Relaxed crystal structures

GeSbTe (P-3m1), relaxed in r2SCAN+rVV10:
{"group": "P-3m1", "cell": {"a": 4.179, "c": 22.847}, "sites": [["Sb", "2d", "1/3", "2/3", 0.0341], ["Te", "2c", 0, 0, 0.1572], ["Ge", "2d", "1/3", "2/3", 0.7813], ["Te", "2d", "1/3", "2/3", 0.3147], ["Ge", "2c", 0, 0, 0.3764], ["Sb", "2d", "1/3", "2/3", 0.5347]]}

BiSnTe (P-3m1), relaxed in r2SCAN+rVV10:
{"group": "P-3m1", "cell": {"a": 4.442, "c": 23.703}, "sites": [["Bi", "2d", "1/3", "2/3", 0.0343], ["Te", "2c", 0, 0, 0.1464], ["Sn", "2d", "1/3", "2/3", 0.7895], ["Te", "2d", "1/3", "2/3", 0.3066], ["Sn", "2c", 0, 0, 0.371], ["Bi", "2d", "1/3", "2/3", 0.5347]]}

BiSn3Te2 (P-3m1), relaxed in r2SCAN+rVV10:
{"group": "P-3m1", "cell": {"a": 4.406, "c": 23.425}, "sites": [["Sn", "2d", "1/3", "2/3", 0.0259], ["Te", "2c", 0, 0, 0.1359], ["Sn", "2d", "1/3", "2/3", 0.7972], ["Te", "2d", "1/3", "2/3", 0.3008], ["Sn", "2c", 0, 0, 0.3678], ["Bi", "2d", "1/3", "2/3", 0.5361]]}

Sb2Te (P-3m1), relaxed in r2SCAN+rVV10:
{"group": "P-3m1", "cell": {"a": 4.219, "c": 24.436}, "sites": [["Sb", "2d", "1/3", "2/3", 0.0507], ["Sb", "2c", 0, 0, 0.1153], ["Te", "2d", "1/3", "2/3", 0.7849], ["Sb", "2d", "1/3", "2/3", 0.2907], ["Te", "2c", 0, 0, 0.3657], ["Sb", "2d", "1/3", "2/3", 0.5322]]}

SbTe5 (P-3m1), relaxed in r2SCAN+rVV10:
{"group": "P-3m1", "cell": {"a": 4.214, "c": 24.595}, "sites": [["Te", "2d", "1/3", "2/3", 0.0534], ["Sb", "2c", 0, 0, 0.1269], ["Te", "2d", "1/3", "2/3", 0.797], ["Te", "2d", "1/3", "2/3", 0.2973], ["Te", "2c", 0, 0, 0.3754], ["Te", "2d", "1/3", "2/3", 0.5452]]}

PoTe (P-3m1), relaxed in r2SCAN+rVV10:
{"group": "P-3m1", "cell": {"a": 4.357, "c": 25.97}, "sites": [["Te", "2d", "1/3", "2/3", 0.0533], ["Po", "2c", 0, 0, 0.1242], ["Te", "2d", "1/3", "2/3", 0.8046], ["Te", "2d", "1/3", "2/3", 0.2997], ["Po", "2c", 0, 0, 0.3711], ["Po", "2d", "1/3", "2/3", 0.5531]]}

PdTe5 (P-3m1), relaxed in r2SCAN+rVV10:
{"group": "P-3m1", "cell": {"a": 4.139, "c": 22.535}, "sites": [["Te", "2d", "1/3", "2/3", 0.0531], ["Pd", "2c", 0, 0, 0.1117], ["Te", "2d", "1/3", "2/3", 0.829], ["Te", "2d", "1/3", "2/3", 0.2759], ["Te", "2c", 0, 0, 0.3616], ["Te", "2d", "1/3", "2/3", 0.5518]]}

PtTe5 (P-3m1), relaxed in r2SCAN+D4:
{"group": "P-3m1", "cell": {"a": 4.111, "c": 23.754}, "sites": [["Te", "2d", "1/3", "2/3", 0.0536], ["Pt", "2c", 0, 0, 0.1092], ["Te", "2d", "1/3", "2/3", 0.8343], ["Te", "2d", "1/3", "2/3", 0.2817], ["Te", "2c", 0, 0, 0.3609], ["Te", "2d", "1/3", "2/3", 0.5602]]}

PtAuTe4 (P-3m1), relaxed in r2SCAN+D4:
{"group": "P-3m1", "cell": {"a": 4.091, "c": 21.065}, "sites": [["Te", "2d", "1/3", "2/3", 0.0617], ["Pt", "2c", 0, 0, 0.1246], ["Te", "2d", "1/3", "2/3", 0.8109], ["Te", "2d", "1/3", "2/3", 0.3044], ["Au", "2c", 0, 0, 0.3735], ["Te", "2d", "1/3", "2/3", 0.5508]]}

AuSbTe4 (P-3m1), relaxed in r2SCAN+D4:
{"group": "P-3m1", "cell": {"a": 4.203, "c": 22.543}, "sites": [["Te", "2d", "1/3", "2/3", 0.0596], ["Sb", "2c", 0, 0, 0.1392], ["Te", "2d", "1/3", "2/3", 0.7766], ["Te", "2d", "1/3", "2/3", 0.3217], ["Au", "2c", 0, 0, 0.3864], ["Te", "2d", "1/3", "2/3", 0.5494]]}

PtAuTe4 (P-3m1), no spin, relaxed in r2SCAN+rVV10:
{"group": "P-3m1", "cell": {"a": 4.087, "c": 21.021}, "sites": [["Te", "2d", "1/3", "2/3", 0.0612], ["Pt", "2c", 0, 0, 0.1242], ["Te", "2d", "1/3", "2/3", 0.8111], ["Te", "2d", "1/3", "2/3", 0.304], ["Au", "2c", 0, 0, 0.3734], ["Te", "2d", "1/3", "2/3", 0.5509]]}

PtAuTe4 (P-3m1), relaxed in r2SCAN+rVV10:
{"group": "P-3m1", "cell": {"a": 4.087, "c": 21.023}, "sites": [["Te", "2d", "1/3", "2/3", 0.0612], ["Pt", "2c", 0, 0, 0.1242], ["Te", "2d", "1/3", "2/3", 0.811], ["Te", "2d", "1/3", "2/3", 0.3041], ["Au", "2c", 0, 0, 0.3734], ["Te", "2d", "1/3", "2/3", 0.5509]]}

PtAuTe4 (C2/m), relaxed in r2SCAN+rVV10:
{"group": "C2/m", "cell": {"a": 12.623, "b": 4.083, "c": 7.145, "beta": 123.81}, "sites": [["Pt", "2a", 0, 0, 0], ["Au", "2d", 0, 0.5, 0.5], ["Te", "4i", 0.1455, 0, 0.8308], ["Te", "4i", 0.3725, 0, 0.709]]}

PtAuTe4 (P2/m), relaxed in r2SCAN+rVV10:
{"group": "P2/m", "cell": {"a": 5.198, "b": 4.081, "c": 7.286, "beta": 90.36}, "sites": [["Pt", "1a", 0, 0, 0], ["Au", "1f", 0, 0.5, 0.5], ["Te", "2m", 0.2546, 0, 0.3239], ["Te", "2n", 0.2861, 0.5, 0.8619]]}
